Relaxed structures from a DFT study of Mo(NMe2)4 adsorbed on bare TiN(100)

They can include metastable forms and reference structures, such as a clean host or a free molecule. Learned potentials proposed many of the starting structures, and made any amorphous part.

A slab (C8H24MoN56Ti52), relaxed in r2SCAN+rVV10 with the first 52 atoms held:
141
Lattice="10.77 0 0 0 10.77 0 0 0 30" pbc="T T F"
N 0 0 5
Ti 2.071 0.414 5
N 4.142 0.828 5
Ti 6.213 1.243 5
N 8.285 1.657 5
Ti 10.356 2.071 5
N 1.657 2.485 5
Ti 3.728 2.9 5
N 5.799 3.314 5
Ti 7.87 3.728 5
N 9.941 4.142 5
Ti 1.243 4.557 5
N 3.314 4.971 5
Ti 5.385 5.385 5
N 7.456 5.799 5
Ti 9.527 6.213 5
N 0.828 6.628 5
Ti 2.9 7.042 5
N 4.971 7.456 5
Ti 7.042 7.87 5
N 9.113 8.285 5
Ti 0.414 8.699 5
N 2.485 9.113 5
Ti 4.557 9.527 5
N 6.628 9.941 5
Ti 8.699 10.356 5
Ti 0 0 7.112
N 2.071 0.414 7.112
Ti 4.142 0.828 7.112
N 6.213 1.243 7.112
Ti 8.285 1.657 7.112
N 10.356 2.071 7.112
Ti 1.657 2.485 7.112
N 3.728 2.9 7.112
Ti 5.799 3.314 7.112
N 7.87 3.728 7.112
Ti 9.941 4.142 7.112
N 1.243 4.557 7.112
Ti 3.314 4.971 7.112
N 5.385 5.385 7.112
Ti 7.456 5.799 7.112
N 9.527 6.213 7.112
Ti 0.828 6.628 7.112
N 2.9 7.042 7.112
Ti 4.971 7.456 7.112
N 7.042 7.87 7.112
Ti 9.113 8.285 7.112
N 0.414 8.699 7.112
Ti 2.485 9.113 7.112
N 4.557 9.527 7.112
Ti 6.628 9.941 7.112
N 8.699 10.356 7.112
Ti 2.072 0.416 9.217
N 4.143 0.826 9.232
Ti 6.213 1.238 9.223
N 8.284 1.658 9.234
Ti 10.359 2.065 9.215
N 1.658 2.487 9.232
Ti 3.726 2.908 9.218
N 5.798 3.319 9.232
Ti 7.864 3.766 9.216
N 9.938 4.148 9.23
Ti 1.232 4.555 9.22
N 3.32 4.974 9.236
Ti 5.412 5.416 9.232
Ti 9.486 6.231 9.228
N 0.828 6.625 9.237
Ti 2.934 7.045 9.225
Ti 0.392 8.691 9.224
N 2.484 9.109 9.234
Ti 4.568 9.504 9.216
N 6.633 9.931 9.243
Ti 8.706 10.317 9.214
N -0.001 10.764 9.231
N 7.453 5.807 9.28
N 4.975 7.458 9.254
Ti 7.044 7.849 9.329
N 9.111 8.279 9.252
Ti 0 0.007 11.22
Ti 4.13 0.835 11.217
Ti 8.295 1.653 11.208
Ti 1.658 2.487 11.226
Ti 5.801 3.287 11.223
Ti 9.951 4.126 11.217
Ti 3.298 4.963 11.218
Ti 0.847 6.625 11.216
Ti 2.482 9.119 11.215
Ti 6.614 10.014 11.221
N 7.882 3.683 11.298
N 5.362 5.356 11.325
N 9.56 6.192 11.32
N 0.435 8.707 11.346
N 4.55 9.545 11.332
N 8.702 10.366 11.335
N 2.073 0.418 11.379
N 6.214 1.25 11.398
N 10.355 2.064 11.382
N 3.721 2.901 11.379
N 1.242 4.555 11.382
N 2.885 7.044 11.356
Ti 4.947 7.454 11.416
Ti 9.143 8.279 11.409
N 7.04 7.902 11.479
Ti 7.454 5.797 11.568
H 6.731 3.339 13.643
N 7.545 5.287 13.619
H 9.651 5.257 13.596
H 10.647 6.724 13.627
Mo 7.155 7.41 13.577
N 4.937 7.503 13.575
N 9.213 8.284 13.561
H 5.537 4.663 13.689
H 4.007 5.602 13.712
H 8.882 3.663 13.765
H 9.998 10.242 13.841
H 3.698 9.211 13.881
H 5.42 9.548 13.882
H 8.239 10.141 13.896
C 6.509 4.347 14.045
C 8.823 4.725 14.055
H 0.483 8.307 14.12
C 4.027 6.565 14.225
H 2.998 6.953 14.214
C 10.38 7.639 14.157
C 4.675 8.799 14.189
C 9.153 9.607 14.173
H 6.451 4.224 15.134
H 8.969 4.764 15.141
H 10.194 7.373 15.208
H 4.321 6.386 15.27
H 4.682 8.729 15.281
H 9.213 9.545 15.265
N 7.18 7.398 15.615
H 6.889 9.499 15.66
H 7.474 5.389 16.169
C 7.021 8.651 16.331
C 7.352 6.368 16.613
H 6.15 8.622 17.005
H 7.895 8.864 16.968
H 8.233 6.564 17.247
H 6.487 6.323 17.296

A slab (C8H24MoN56Ti52), relaxed in r2SCAN+rVV10 with the first 52 atoms held:
141
Lattice="10.77 0 0 0 10.77 0 0 0 30" pbc="T T F"
N 0 0 5
Ti 2.071 0.414 5
N 4.142 0.828 5
Ti 6.213 1.243 5
N 8.285 1.657 5
Ti 10.356 2.071 5
N 1.657 2.485 5
Ti 3.728 2.9 5
N 5.799 3.314 5
Ti 7.87 3.728 5
N 9.941 4.142 5
Ti 1.243 4.557 5
N 3.314 4.971 5
Ti 5.385 5.385 5
N 7.456 5.799 5
Ti 9.527 6.213 5
N 0.828 6.628 5
Ti 2.9 7.042 5
N 4.971 7.456 5
Ti 7.042 7.87 5
N 9.113 8.285 5
Ti 0.414 8.699 5
N 2.485 9.113 5
Ti 4.557 9.527 5
N 6.628 9.941 5
Ti 8.699 10.356 5
Ti 0 0 7.112
N 2.071 0.414 7.112
Ti 4.142 0.828 7.112
N 6.213 1.243 7.112
Ti 8.285 1.657 7.112
N 10.356 2.071 7.112
Ti 1.657 2.485 7.112
N 3.728 2.9 7.112
Ti 5.799 3.314 7.112
N 7.87 3.728 7.112
Ti 9.941 4.142 7.112
N 1.243 4.557 7.112
Ti 3.314 4.971 7.112
N 5.385 5.385 7.112
Ti 7.456 5.799 7.112
N 9.527 6.213 7.112
Ti 0.828 6.628 7.112
N 2.9 7.042 7.112
Ti 4.971 7.456 7.112
N 7.042 7.87 7.112
Ti 9.113 8.285 7.112
N 0.414 8.699 7.112
Ti 2.485 9.113 7.112
N 4.557 9.527 7.112
Ti 6.628 9.941 7.112
N 8.699 10.356 7.112
Ti 2.082 0.414 9.213
Ti 10.345 2.071 9.213
N 1.658 2.489 9.231
Ti 3.756 2.9 9.216
Ti 7.843 3.706 9.222
N 9.935 4.141 9.234
Ti 1.248 4.565 9.214
N 3.318 4.972 9.234
Ti 5.389 5.363 9.224
N 7.454 5.799 9.239
Ti 9.527 6.208 9.221
N 0.828 6.628 9.232
Ti 2.9 7.047 9.221
N 4.973 7.457 9.239
Ti 7.038 7.892 9.224
N 9.109 8.284 9.234
Ti 0.409 8.69 9.214
N 2.492 9.114 9.234
Ti 4.584 9.55 9.221
Ti 8.671 10.356 9.216
N 10.769 10.767 9.231
N 4.15 0.833 9.258
N 8.277 1.652 9.258
N 5.8 3.311 9.252
N 6.627 9.945 9.252
Ti 6.213 1.243 9.383
Ti 1.634 2.502 11.21
Ti 9.947 4.159 11.219
Ti 3.306 4.981 11.222
Ti 7.457 5.791 11.227
Ti 0.828 6.628 11.226
Ti 4.97 7.465 11.227
Ti 9.121 8.275 11.222
Ti 2.48 9.097 11.219
Ti 0.023 10.754 11.21
Ti 4.057 0.834 11.285
Ti 8.37 1.651 11.285
N 3.691 2.912 11.33
N 7.889 3.733 11.346
N 5.377 5.405 11.331
N 7.05 7.851 11.332
N 4.538 9.522 11.347
N 8.736 10.344 11.33
N 2.054 0.412 11.37
N 10.373 2.073 11.369
Ti 5.786 3.318 11.436
N 1.241 4.56 11.378
N 9.529 6.21 11.382
N 2.898 7.046 11.382
N 0.416 8.695 11.379
Ti 6.641 9.937 11.436
N 6.213 1.243 11.468
Mo 6.216 1.244 13.485
N 5.762 3.464 13.559
H 6.623 5.4 13.62
H 5.804 7.86 13.623
N 6.668 9.793 13.56
H 9.276 1.107 13.655
H 3.155 1.375 13.663
H 3.665 3.315 13.749
H 8.767 9.939 13.747
H 7.778 4.049 13.843
H 4.652 9.212 13.845
H 4.312 4.962 13.923
H 8.117 8.293 13.922
C 4.495 3.893 14.141
C 6.772 4.394 14.066
C 5.657 8.866 14.068
C 7.936 9.363 14.14
C 3.375 0.901 14.623
C 9.059 1.586 14.613
H 9.545 2.578 14.599
H 2.891 10.678 14.614
N 4.796 0.797 14.842
N 7.64 1.693 14.837
H 6.676 4.541 15.147
H 5.753 8.72 15.15
H 4.504 3.789 15.236
H 7.928 9.467 15.235
H 9.56 0.999 15.402
H 2.877 1.491 15.411
C 7.418 2.282 16.145
C 5.023 0.212 16.15
H 6.366 2.521 16.291
H 8.009 3.198 16.288
H 4.433 10.066 16.299
H 6.076 10.744 16.293
H 4.717 0.912 16.943
H 7.727 1.583 16.938

A slab (C8H24MoN56Ti52), relaxed in r2SCAN+rVV10 with the first 52 atoms held:
141
Lattice="10.77 0 0 0 10.77 0 0 0 30" pbc="T T F"
N 0 0 5
Ti 2.071 0.414 5
N 4.142 0.828 5
Ti 6.213 1.243 5
N 8.285 1.657 5
Ti 10.356 2.071 5
N 1.657 2.485 5
Ti 3.728 2.9 5
N 5.799 3.314 5
Ti 7.87 3.728 5
N 9.941 4.142 5
Ti 1.243 4.557 5
N 3.314 4.971 5
Ti 5.385 5.385 5
N 7.456 5.799 5
Ti 9.527 6.213 5
N 0.828 6.628 5
Ti 2.9 7.042 5
N 4.971 7.456 5
Ti 7.042 7.87 5
N 9.113 8.285 5
Ti 0.414 8.699 5
N 2.485 9.113 5
Ti 4.557 9.527 5
N 6.628 9.941 5
Ti 8.699 10.356 5
Ti 0 0 7.112
N 2.071 0.414 7.112
Ti 4.142 0.828 7.112
N 6.213 1.243 7.112
Ti 8.285 1.657 7.112
N 10.356 2.071 7.112
Ti 1.657 2.485 7.112
N 3.728 2.9 7.112
Ti 5.799 3.314 7.112
N 7.87 3.728 7.112
Ti 9.941 4.142 7.112
N 1.243 4.557 7.112
Ti 3.314 4.971 7.112
N 5.385 5.385 7.112
Ti 7.456 5.799 7.112
N 9.527 6.213 7.112
Ti 0.828 6.628 7.112
N 2.9 7.042 7.112
Ti 4.971 7.456 7.112
N 7.042 7.87 7.112
Ti 9.113 8.285 7.112
N 0.414 8.699 7.112
Ti 2.485 9.113 7.112
N 4.557 9.527 7.112
Ti 6.628 9.941 7.112
N 8.699 10.356 7.112
Ti 2.072 0.375 9.214
N 4.14 0.824 9.228
Ti 6.215 1.248 9.22
N 8.286 1.654 9.234
Ti 10.354 2.072 9.213
N 1.657 2.485 9.236
Ti 3.732 2.891 9.217
N 5.8 3.317 9.233
Ti 7.869 3.739 9.221
N 9.94 4.151 9.234
Ti 1.238 4.584 9.221
N 3.313 4.977 9.235
Ti 5.38 5.386 9.225
N 7.46 5.805 9.232
Ti 9.541 6.246 9.227
Ti 2.868 7.07 9.218
N 4.971 7.457 9.232
Ti 7.073 7.877 9.215
Ti 4.528 9.525 9.222
N 6.626 9.941 9.234
Ti 8.717 10.331 9.211
N 0.828 6.624 9.254
N 9.122 8.288 9.269
N 2.477 9.108 9.269
N 0.004 10.759 9.265
Ti 0.421 8.675 9.357
Ti 4.145 0.832 11.218
Ti 8.272 1.669 11.219
Ti 1.664 2.493 11.213
Ti 5.801 3.317 11.228
Ti 9.936 4.116 11.22
Ti 3.334 4.954 11.219
Ti 7.443 5.805 11.215
Ti 4.971 7.467 11.206
Ti 6.639 9.951 11.21
Ti 10.755 0.058 11.265
N 2.071 0.427 11.319
N 1.252 4.522 11.327
N 9.514 6.197 11.334
N 2.932 7.031 11.319
N 7.031 7.884 11.323
N 4.574 9.54 11.323
N 8.691 10.373 11.331
N 6.215 1.247 11.38
N 10.356 2.074 11.397
N 3.726 2.896 11.383
N 7.867 3.734 11.382
N 5.386 5.392 11.385
Ti 0.837 6.593 11.42
N 0.41 8.692 11.414
Ti 9.132 8.306 11.504
Ti 2.442 9.107 11.531
N 0.912 6.377 13.546
H 8.054 6.422 13.584
H 4.168 7.74 13.551
N 8.955 8.36 13.622
Mo 0.561 8.464 13.578
N 2.684 9.265 13.638
H 3.531 0.455 13.656
H 9.68 5.767 13.75
H 3.014 6.409 13.654
H 6.941 7.763 13.843
H 7.542 9.948 13.836
H 1.772 0.391 13.885
H 0.105 4.465 13.914
H 4.775 9.348 13.94
H 9.243 10.433 13.941
H 2.276 4.825 13.961
C 10.655 5.523 14.142
C 2.174 5.912 14.119
C 7.947 7.392 14.077
C 3.938 8.657 14.101
C 2.706 10.648 14.122
C 8.541 9.638 14.204
H 10.641 5.62 15.235
H 2.208 6.091 15.202
H 7.973 7.198 15.157
H 3.928 8.383 15.163
H 2.876 10.72 15.201
H 8.47 9.584 15.296
N 0.554 8.592 15.613
H 9.4 7.78 15.875
H 2.549 9.157 16.042
C 10.237 8.126 16.457
C 1.642 8.856 16.537
H 10.572 7.293 17.095
H 1.869 7.961 17.139
H 9.894 8.917 17.141
H 1.363 9.645 17.253

A slab (C8H24MoN56Ti52, net moment 2.2 μB), relaxed in r2SCAN+rVV10 with the first 52 atoms held:
141
Lattice="10.77 0 0 0 10.77 0 0 0 30" pbc="T T F"
N 0 0 5
Ti 2.071 0.414 5
N 4.142 0.828 5
Ti 6.213 1.243 5
N 8.285 1.657 5
Ti 10.356 2.071 5
N 1.657 2.485 5
Ti 3.728 2.9 5
N 5.799 3.314 5
Ti 7.87 3.728 5
N 9.941 4.142 5
Ti 1.243 4.557 5
N 3.314 4.971 5
Ti 5.385 5.385 5
N 7.456 5.799 5
Ti 9.527 6.213 5
N 0.828 6.628 5
Ti 2.9 7.042 5
N 4.971 7.456 5
Ti 7.042 7.87 5
N 9.113 8.285 5
Ti 0.414 8.699 5
N 2.485 9.113 5
Ti 4.557 9.527 5
N 6.628 9.941 5
Ti 8.699 10.356 5
Ti 0 0 7.112
N 2.071 0.414 7.112
Ti 4.142 0.828 7.112
N 6.213 1.243 7.112
Ti 8.285 1.657 7.112
N 10.356 2.071 7.112
Ti 1.657 2.485 7.112
N 3.728 2.9 7.112
Ti 5.799 3.314 7.112
N 7.87 3.728 7.112
Ti 9.941 4.142 7.112
N 1.243 4.557 7.112
Ti 3.314 4.971 7.112
N 5.385 5.385 7.112
Ti 7.456 5.799 7.112
N 9.527 6.213 7.112
Ti 0.828 6.628 7.112
N 2.9 7.042 7.112
Ti 4.971 7.456 7.112
N 7.042 7.87 7.112
Ti 9.113 8.285 7.112
N 0.414 8.699 7.112
Ti 2.485 9.113 7.112
N 4.557 9.527 7.112
Ti 6.628 9.941 7.112
N 8.699 10.356 7.112
Ti 2.075 0.42 9.217
N 4.144 0.827 9.234
Ti 6.212 1.239 9.217
N 8.284 1.657 9.236
Ti 10.36 2.068 9.217
N 1.657 2.489 9.233
Ti 3.726 2.908 9.22
N 5.798 3.321 9.234
Ti 7.866 3.756 9.219
N 9.938 4.149 9.234
Ti 1.234 4.556 9.222
N 3.318 4.976 9.235
Ti 5.404 5.415 9.231
Ti 9.494 6.234 9.226
N 0.827 6.628 9.236
Ti 2.928 7.047 9.22
Ti 0.39 8.695 9.22
N 2.484 9.113 9.234
Ti 4.577 9.507 9.216
Ti 8.694 10.322 9.215
N 10.768 10.768 9.232
N 7.454 5.801 9.263
N 4.974 7.458 9.254
N 9.11 8.282 9.254
N 6.632 9.928 9.266
Ti 7.044 7.851 9.36
Ti 0.004 0.014 11.219
Ti 4.131 0.838 11.22
Ti 8.292 1.659 11.213
Ti 1.658 2.489 11.227
Ti 5.795 3.293 11.223
Ti 9.954 4.129 11.222
Ti 3.3 4.967 11.218
Ti 0.837 6.63 11.213
Ti 2.48 9.124 11.216
N 7.879 3.692 11.31
N 5.367 5.368 11.338
N 9.55 6.207 11.337
N 2.876 7.046 11.344
N 0.435 8.714 11.343
N 4.542 9.547 11.321
Ti 6.617 9.998 11.293
N 8.706 10.376 11.32
N 2.073 0.422 11.378
N 6.213 1.246 11.398
N 10.356 2.07 11.382
N 3.723 2.904 11.382
N 1.242 4.559 11.383
Ti 4.933 7.465 11.42
N 7.042 7.867 11.422
Ti 9.144 8.303 11.419
Ti 7.462 5.767 11.453
Mo 7.088 7.633 13.545
N 7.537 5.416 13.602
N 4.837 7.563 13.557
N 9.192 8.432 13.557
H 5.569 4.66 13.682
H 9.646 5.47 13.673
H 4.106 5.568 13.652
H 10.64 6.877 13.652
H 6.847 3.432 13.78
H 8.934 3.846 13.761
H 3.291 8.991 13.856
H 4.936 9.661 13.85
H 8.282 10.326 13.854
H 10.059 10.349 13.868
C 6.551 4.453 14.085
C 8.819 4.901 14.076
C 4.049 6.51 14.197
H 2.989 6.799 14.224
C 10.324 7.766 14.199
H 0.42 8.443 14.231
C 4.342 8.801 14.157
C 9.164 9.764 14.162
H 6.477 4.434 15.182
H 8.901 4.903 15.171
H 4.381 6.327 15.229
H 10.087 7.466 15.229
H 4.352 8.734 15.25
H 9.175 9.693 15.255
H 6.606 9.93 15.502
N 7.042 7.869 15.58
H 7.472 5.898 16.157
C 6.775 9.133 16.229
C 7.264 6.869 16.596
H 5.888 9.078 16.881
H 7.611 9.442 16.879
H 6.388 6.76 17.259
H 8.112 7.134 17.251

A slab (C8H24MoN56Ti52, net moment 0.8 μB), relaxed in rev-vdW-DF2 with the first 52 atoms held:
141
Lattice="10.7851 0 0 0 10.7851 0 0 0 30.042" pbc="T T F"
N 0 0 5.007
Ti 2.074 0.415 5.007
N 4.148 0.829 5.007
Ti 6.222 1.245 5.007
N 8.297 1.659 5.007
Ti 10.37 2.074 5.007
N 1.659 2.489 5.007
Ti 3.733 2.904 5.007
N 5.807 3.319 5.007
Ti 7.881 3.733 5.007
N 9.955 4.148 5.007
Ti 1.245 4.563 5.007
N 3.319 4.978 5.007
Ti 5.393 5.393 5.007
N 7.466 5.807 5.007
Ti 9.54 6.222 5.007
N 0.829 6.637 5.007
Ti 2.904 7.052 5.007
N 4.978 7.466 5.007
Ti 7.052 7.881 5.007
N 9.126 8.297 5.007
Ti 0.415 8.711 5.007
N 2.489 9.126 5.007
Ti 4.563 9.54 5.007
N 6.637 9.955 5.007
Ti 8.711 10.37 5.007
Ti 0 0 7.122
N 2.074 0.415 7.122
Ti 4.148 0.829 7.122
N 6.222 1.245 7.122
Ti 8.297 1.659 7.122
N 10.37 2.074 7.122
Ti 1.659 2.489 7.122
N 3.733 2.904 7.122
Ti 5.807 3.319 7.122
N 7.881 3.733 7.122
Ti 9.955 4.148 7.122
N 1.245 4.563 7.122
Ti 3.319 4.978 7.122
N 5.393 5.393 7.122
Ti 7.466 5.807 7.122
N 9.54 6.222 7.122
Ti 0.829 6.637 7.122
N 2.904 7.052 7.122
Ti 4.978 7.466 7.122
N 7.052 7.881 7.122
Ti 9.126 8.297 7.122
N 0.415 8.711 7.122
Ti 2.489 9.126 7.122
N 4.563 9.54 7.122
Ti 6.637 9.955 7.122
N 8.711 10.37 7.122
Ti 2.075 0.417 9.225
N 4.148 0.827 9.244
Ti 6.222 1.24 9.229
N 8.296 1.66 9.244
Ti 10.373 2.07 9.224
N 1.66 2.49 9.246
Ti 3.731 2.912 9.226
N 5.806 3.324 9.242
Ti 7.875 3.767 9.224
N 9.953 4.155 9.242
Ti 1.236 4.562 9.227
N 3.324 4.981 9.247
Ti 5.416 5.425 9.243
Ti 9.503 6.242 9.24
N 0.829 6.635 9.248
Ti 2.936 7.056 9.233
Ti 0.392 8.703 9.235
N 2.486 9.123 9.246
Ti 4.575 9.515 9.229
Ti 8.716 10.333 9.226
N -0.001 10.78 9.244
N 7.464 5.814 9.291
N 4.983 7.468 9.267
Ti 7.053 7.862 9.349
N 9.122 8.291 9.266
N 6.641 9.945 9.257
Ti 0.002 0.008 11.232
Ti 4.134 0.838 11.23
Ti 8.306 1.659 11.22
Ti 1.66 2.489 11.239
Ti 5.806 3.295 11.231
Ti 9.966 4.134 11.23
Ti 3.304 4.969 11.23
Ti 0.844 6.636 11.227
Ti 2.486 9.134 11.229
Ti 6.623 10.026 11.24
N 7.891 3.691 11.316
N 5.369 5.364 11.349
N 4.555 9.56 11.348
N 8.713 10.384 11.346
N 2.075 0.419 11.393
N 6.222 1.252 11.411
N 10.369 2.069 11.397
N 3.727 2.905 11.393
N 1.244 4.562 11.395
N 9.573 6.205 11.35
N 2.887 7.054 11.371
Ti 4.956 7.463 11.43
Ti 9.149 8.294 11.428
N 0.433 8.721 11.368
Ti 7.467 5.798 11.529
N 7.047 7.907 11.487
N 7.561 5.329 13.623
Mo 7.141 7.447 13.601
N 4.915 7.531 13.604
N 9.167 8.37 13.602
H 6.845 3.341 13.741
H 8.974 3.758 13.739
H 5.574 4.601 13.651
H 9.676 5.404 13.653
H 4.089 5.571 13.742
H 10.67 6.865 13.737
H 3.533 9.141 13.872
H 5.237 9.624 13.889
H 8.08 10.187 13.89
H 9.841 10.383 13.867
C 6.552 4.362 14.073
C 8.86 4.813 14.073
H 2.995 6.878 14.23
C 10.343 7.781 14.248
H 0.41 8.488 14.219
C 4.548 8.818 14.199
C 9.024 9.702 14.196
C 4.051 6.542 14.254
H 6.449 4.313 15.173
H 8.973 4.805 15.172
H 4.341 6.386 15.312
H 10.136 7.528 15.307
H 4.534 8.761 15.3
H 9.062 9.654 15.298
N 7.141 7.462 15.653
H 6.727 9.555 15.682
H 7.537 5.461 16.221
C 6.896 8.71 16.363
C 7.351 6.442 16.659
H 6.008 8.632 17.026
H 7.751 8.977 17.021
H 6.471 6.35 17.333
H 8.214 6.69 17.315

A slab (C8H24MoN56Ti52, net moment 1 μB), relaxed in vdW-DF2 with the first 52 atoms held:
141
Lattice="11.0371 0 0 0 11.0371 0 0 0 30.744" pbc="T T F"
N 0 0 5.124
Ti 2.122 0.424 5.124
N 4.245 0.849 5.124
Ti 6.367 1.274 5.124
N 8.491 1.698 5.124
Ti 10.613 2.122 5.124
N 1.698 2.547 5.124
Ti 3.821 2.972 5.124
N 5.943 3.396 5.124
Ti 8.065 3.821 5.124
N 10.188 4.245 5.124
Ti 1.274 4.67 5.124
N 3.396 5.094 5.124
Ti 5.519 5.519 5.124
N 7.641 5.943 5.124
Ti 9.763 6.367 5.124
N 0.849 6.792 5.124
Ti 2.972 7.217 5.124
N 5.094 7.641 5.124
Ti 7.217 8.065 5.124
N 9.339 8.491 5.124
Ti 0.424 8.915 5.124
N 2.547 9.339 5.124
Ti 4.67 9.763 5.124
N 6.792 10.188 5.124
Ti 8.915 10.613 5.124
Ti 0 0 7.288
N 2.122 0.424 7.288
Ti 4.245 0.849 7.288
N 6.367 1.274 7.288
Ti 8.491 1.698 7.288
N 10.613 2.122 7.288
Ti 1.698 2.547 7.288
N 3.821 2.972 7.288
Ti 5.943 3.396 7.288
N 8.065 3.821 7.288
Ti 10.188 4.245 7.288
N 1.274 4.67 7.288
Ti 3.396 5.094 7.288
N 5.519 5.519 7.288
Ti 7.641 5.943 7.288
N 9.763 6.367 7.288
Ti 0.849 6.792 7.288
N 2.972 7.217 7.288
Ti 5.094 7.641 7.288
N 7.217 8.065 7.288
Ti 9.339 8.491 7.288
N 0.424 8.915 7.288
Ti 2.547 9.339 7.288
N 4.67 9.763 7.288
Ti 6.792 10.188 7.288
N 8.915 10.613 7.288
Ti 2.125 0.426 9.437
Ti 6.368 1.267 9.441
Ti 10.615 2.115 9.434
Ti 3.819 2.982 9.437
Ti 8.058 3.866 9.448
Ti 1.262 4.669 9.438
N 4.246 0.846 9.469
N 8.49 1.699 9.469
N 1.699 2.549 9.468
N 5.942 3.403 9.466
N 10.185 4.253 9.466
N 3.403 5.098 9.473
Ti 5.555 5.565 9.476
N 7.638 5.953 9.516
Ti 9.707 6.398 9.471
N 0.847 6.79 9.474
Ti 3.014 7.221 9.451
N 5.102 7.643 9.496
N 9.333 8.484 9.495
Ti 0.395 8.905 9.453
N 2.545 9.335 9.47
Ti 4.689 9.726 9.453
N 6.797 10.175 9.488
Ti 8.919 10.559 9.45
N -0.001 11.032 9.466
Ti 7.217 8.041 9.601
Ti 0.004 0.016 11.495
Ti 4.223 0.857 11.494
Ti 8.506 1.704 11.483
Ti 1.7 2.548 11.504
Ti 5.94 3.362 11.49
Ti 10.206 4.228 11.488
Ti 3.381 5.076 11.493
Ti 0.87 6.786 11.488
Ti 2.537 9.352 11.491
Ti 6.775 10.275 11.515
N 2.123 0.43 11.644
N 10.614 2.119 11.647
N 3.814 2.971 11.644
N 8.079 3.771 11.582
N 1.275 4.667 11.646
N 5.498 5.488 11.62
N 9.796 6.349 11.62
N 2.95 7.217 11.626
N 0.445 8.926 11.624
N 4.657 9.787 11.606
N 8.918 10.634 11.603
N 6.366 1.281 11.663
Ti 5.054 7.638 11.743
Ti 9.379 8.496 11.742
N 7.21 8.092 11.78
Ti 7.643 5.926 11.872
N 7.742 5.455 14.007
Mo 7.3 7.645 13.967
N 4.999 7.726 13.951
N 9.391 8.604 13.951
H 5.757 4.691 14.063
H 9.867 5.523 14.057
H 4.255 5.728 14.12
H 10.858 7.057 14.122
H 7.024 3.466 14.239
H 9.177 3.902 14.23
H 3.538 9.272 14.24
H 5.207 9.842 14.239
H 8.365 10.466 14.238
H 10.123 10.601 14.241
C 6.724 4.491 14.507
C 9.056 4.962 14.501
C 4.169 6.69 14.621
H 3.108 6.978 14.598
C 10.56 7.976 14.622
H 0.386 8.656 14.599
C 4.566 9.016 14.552
C 9.28 9.96 14.552
H 6.612 4.516 15.597
H 9.153 5.026 15.592
H 4.567 8.961 15.645
H 9.298 9.907 15.646
H 4.467 6.56 15.671
H 10.337 7.741 15.672
H 6.85 9.821 16.006
N 7.282 7.73 16.058
H 7.694 5.749 16.698
C 7.015 9.017 16.724
C 7.491 6.729 17.109
H 6.124 8.958 17.371
H 7.855 9.316 17.373
H 6.606 6.644 17.764
H 8.337 7.003 17.762
